Relaxed structures: R-3m Y2C(0001) on Fm-3m LaSb(100)

9 cells of Y2C(0001) on 5 of LaSb(100), with [10-10] along [001]; the film is strained by +4.6% and +0.6% in the plane and −1.6% along its normal. The learned potential PET-MAD placed the film on the substrate, for up to three pairs of terminations. DFT then relaxed up to 6 Å on each side of the interface, with the rest of the substrate held and the rest of the film rigid, and the same atoms of each slab alone.

The interface (18 C, 20 La, 20 Sb and 36 Y atoms), relaxed in r2SCAN+rVV10:
94
Lattice="4.6235 4.6235 0 -13.8706 9.2471 0 0 0 34.56" pbc="T T F"
Sb -0.004 0.014 6.545
Sb -4.627 4.638 6.545
Sb -0.004 4.638 6.545
Sb -9.251 9.261 6.545
Sb -4.627 9.261 6.545
La -2.312 2.329 6.706
La 2.312 2.329 6.706
La -6.935 6.953 6.706
La -2.312 6.953 6.706
La -6.935 11.577 6.706
La 0.005 0.013 9.834
La -4.619 4.637 9.834
La 0.005 4.637 9.834
La -9.242 9.26 9.834
La -4.619 9.26 9.834
Sb -2.316 2.323 9.864
Sb 2.307 2.323 9.864
Sb -6.94 6.946 9.864
Sb -2.316 6.946 9.864
Sb -6.94 11.57 9.864
Sb -0.002 0.007 13.065
La -2.318 2.307 13.113
La 2.312 2.315 13.105
Sb -4.622 4.626 13.068
Sb -0.002 4.627 13.07
La -6.939 6.939 13.11
La -2.313 6.941 13.105
Sb -9.244 9.253 13.059
Sb -4.622 9.254 13.062
La -6.934 11.562 13.108
La 0.01 0.012 16.133
La -4.607 4.636 16.137
La -0.058 4.562 16.149
La -9.264 9.22 16.131
La -4.662 9.213 16.135
Sb -2.41 2.208 16.747
Sb -6.983 6.879 16.706
Sb -2.27 7.004 16.745
Sb -6.968 11.544 16.698
Sb -11.492 11.582 16.729
Y 2.425 4.423 19.361
Y -7.247 4.908 19.363
Y -3.653 5.992 19.432
Y -0.075 6.935 19.358
Y -9.829 7.406 19.399
Y -6.324 8.521 19.421
Y -12.361 10.077 19.417
Y -8.823 11.128 19.371
Y -1.136 3.34 19.469
C -9.372 13.12 20.649
C -2.66 1.837 20.734
C 0.942 2.831 20.72
C -5.244 4.367 20.652
C -1.659 5.421 20.72
C -7.773 6.948 20.716
C -4.23 7.976 20.689
C -10.379 9.503 20.672
C -6.791 10.587 20.712
Y -0.611 1.282 22.05
Y 0.406 4.899 22.05
Y -5.753 6.435 22.044
Y -2.148 7.479 22.04
Y -11.917 7.986 22.037
Y -8.342 9.02 22.036
Y -4.718 10.02 22.037
Y -10.88 11.588 22.036
Y -3.203 3.875 22.054
Y 0.859 2.782 25.359
Y -5.306 4.324 25.359
Y -1.71 5.351 25.359
Y 1.886 6.379 25.359
Y -7.875 6.892 25.359
Y -4.279 7.92 25.359
Y -10.443 9.461 25.359
Y -6.847 10.488 25.359
Y -9.416 13.057 25.359
C -0.693 1.233 26.738
C -3.262 3.802 26.738
C 0.334 4.829 26.738
C -5.831 6.37 26.738
C -2.235 7.398 26.738
C -8.399 8.939 26.738
C -4.803 9.966 26.738
C -10.968 11.508 26.738
C -7.372 12.535 26.738
Y -1.205 3.287 27.981
Y 2.391 4.314 27.981
Y -3.774 5.856 27.981
Y -0.178 6.883 27.981
Y -9.938 7.397 27.981
Y -6.342 8.424 27.981
Y -2.746 9.452 27.981
Y -12.507 9.965 27.981
Y -8.911 10.993 27.981

The strained slab of R-3m Y2C(0001) alone (18 C and 36 Y atoms), relaxed in r2SCAN+rVV10:
54
Lattice="4.6235 4.6235 0 -13.8706 9.2471 0 0 0 22.4" pbc="T T F"
Y -1.116 3.373 6.98
Y 2.48 4.401 6.98
Y -7.281 4.915 6.98
Y -3.685 5.942 6.98
Y -0.089 6.969 6.98
Y -9.85 7.483 6.98
Y -6.254 8.511 6.98
Y -12.418 10.052 6.98
Y -8.822 11.079 6.98
C -2.651 1.837 8.135
C 0.945 2.864 8.135
C -5.22 4.405 8.135
C -1.624 5.433 8.135
C -7.789 6.974 8.135
C -4.193 8.001 8.135
C -10.357 9.543 8.135
C -6.761 10.57 8.135
C -9.33 13.139 8.135
Y -0.613 1.307 9.601
Y -3.182 3.875 9.601
Y 0.414 4.903 9.601
Y -5.751 6.444 9.601
Y -2.155 7.472 9.601
Y -11.915 7.986 9.601
Y -8.319 9.013 9.601
Y -4.723 10.04 9.601
Y -10.888 11.582 9.601
Y 0.868 2.799 12.877
Y -5.297 4.34 12.877
Y -1.701 5.368 12.877
Y 1.896 6.395 12.877
Y -7.865 6.909 12.877
Y -4.269 7.936 12.877
Y -10.434 9.477 12.877
Y -6.838 10.505 12.877
Y -9.406 13.073 12.877
C -0.684 1.25 14.257
C -3.253 3.818 14.257
C 0.344 4.846 14.257
C -5.821 6.387 14.257
C -2.225 7.414 14.257
C -8.39 8.955 14.257
C -4.794 9.983 14.257
C -10.958 11.524 14.257
C -7.362 12.552 14.257
Y -1.196 3.303 15.5
Y 2.4 4.331 15.5
Y -3.764 5.872 15.5
Y -0.168 6.899 15.5
Y -9.929 7.413 15.5
Y -6.333 8.441 15.5
Y -2.737 9.468 15.5
Y -12.498 9.982 15.5
Y -8.902 11.009 15.5
